Relaxed structures: MgIrSn2

In MgIrSn2, every Ir atom was replaced by Co, Cu or Au. Each began in the structure of MgIrSn2, and the atoms and the lattice relaxed within its symmetry.

MgIrSn2 (Cmcm), relaxed in vdW-DF2 (VASP):
{"group": "Cmcm", "cell": {"a": 4.258, "b": 10.065, "c": 8.596}, "sites": [["Ir", "4c", 0, 0.2153, 0.25], ["Mg", "4c", 0, 0.0719, 0.75], ["Sn", "8f", 0, 0.3573, 0.5482]]}

MgIrSn2 (Cmcm), relaxed in LDA (SIESTA):
{"group": "Cmcm", "cell": {"a": 4.039, "b": 9.756, "c": 8.087}, "sites": [["Ir", "4c", 0, 0.2176, 0.25], ["Mg", "4c", 0, 0.0693, 0.75], ["Sn", "8f", 0, 0.3592, 0.546]]}

MgCoSn2 (Cmcm), relaxed in PBEsol (VASP):
{"group": "Cmcm", "cell": {"a": 3.925, "b": 9.894, "c": 7.75}, "sites": [["Co", "4c", 0, 0.219, 0.25], ["Mg", "4c", 0, 0.0629, 0.75], ["Sn", "8f", 0, 0.3556, 0.5477]]}

MgCoSn2 (Cmcm), relaxed in vdW-DF2 (VASP):
{"group": "Cmcm", "cell": {"a": 4.085, "b": 10.244, "c": 8.257}, "sites": [["Co", "4c", 0, 0.2175, 0.25], ["Mg", "4c", 0, 0.0648, 0.75], ["Sn", "8f", 0, 0.3555, 0.5486]]}

MgCoSn2 (Cmcm), relaxed in LDA (SIESTA):
{"group": "Cmcm", "cell": {"a": 3.903, "b": 9.827, "c": 7.699}, "sites": [["Co", "4c", 0, 0.2185, 0.25], ["Mg", "4c", 0, 0.0626, 0.75], ["Sn", "8f", 0, 0.356, 0.5471]]}

MgCuSn2 (Cmcm), relaxed in PBEsol (VASP):
{"group": "Cmcm", "cell": {"a": 4.051, "b": 10.349, "c": 8.004}, "sites": [["Cu", "4c", 0, 0.2269, 0.25], ["Mg", "4c", 0, 0.0589, 0.75], ["Sn", "8f", 0, 0.3586, 0.5459]]}

MgCuSn2 (Cmcm), relaxed in LDA (SIESTA):
{"group": "Cmcm", "cell": {"a": 4.025, "b": 10.229, "c": 7.978}, "sites": [["Cu", "4c", 0, 0.2262, 0.25], ["Mg", "4c", 0, 0.0613, 0.75], ["Sn", "8f", 0, 0.3591, 0.5461]]}

MgAuSn2 (Cmcm), unstable to distortion according to a learned potential, relaxed in PBEsol (VASP):
{"group": "Cmcm", "cell": {"a": 4.166, "b": 10.282, "c": 8.561}, "sites": [["Au", "4c", 0, 0.2511, 0.25], ["Mg", "4c", 0, 0.0544, 0.75], ["Sn", "8f", 0, 0.3618, 0.5536]]}

MgAuSn2 (Cmcm), unstable to distortion according to a learned potential, relaxed in LDA (SIESTA):
{"group": "Cmcm", "cell": {"a": 4.15, "b": 10.137, "c": 8.589}, "sites": [["Au", "4c", 0, 0.2495, 0.25], ["Mg", "4c", 0, 0.0567, 0.75], ["Sn", "8f", 0, 0.3621, 0.5542]]}

MgCoSn2 (Cmcm), held on the lattice of MgIrSn2, relaxed in r2SCAN (VASP):
{"group": "Cmcm", "cell": {"a": 4.088, "b": 9.839, "c": 8.117}, "sites": [["Co", "4c", 0, 0.2172, 0.25], ["Mg", "4c", 0, 0.0628, 0.75], ["Sn", "8f", 0, 0.3524, 0.5515]]}

MgCoSn2 (Cmcm), held on the lattice of MgIrSn2, relaxed in PBEsol (VASP):
{"group": "Cmcm", "cell": {"a": 4.065, "b": 9.83, "c": 8.074}, "sites": [["Co", "4c", 0, 0.2182, 0.25], ["Mg", "4c", 0, 0.0629, 0.75], ["Sn", "8f", 0, 0.3528, 0.5517]]}

MgCoSn2 (Cmcm), held on the lattice of MgIrSn2, relaxed in vdW-DF2 (VASP):
{"group": "Cmcm", "cell": {"a": 4.259, "b": 10.066, "c": 8.598}, "sites": [["Co", "4c", 0, 0.2138, 0.25], ["Mg", "4c", 0, 0.0641, 0.75], ["Sn", "8f", 0, 0.3522, 0.5555]]}

MgCoSn2 (Cmcm), held on the lattice of MgIrSn2, relaxed in LDA (SIESTA):
{"group": "Cmcm", "cell": {"a": 4.038, "b": 9.758, "c": 8.087}, "sites": [["Co", "4c", 0, 0.218, 0.25], ["Mg", "4c", 0, 0.0625, 0.75], ["Sn", "8f", 0, 0.3531, 0.5518]]}
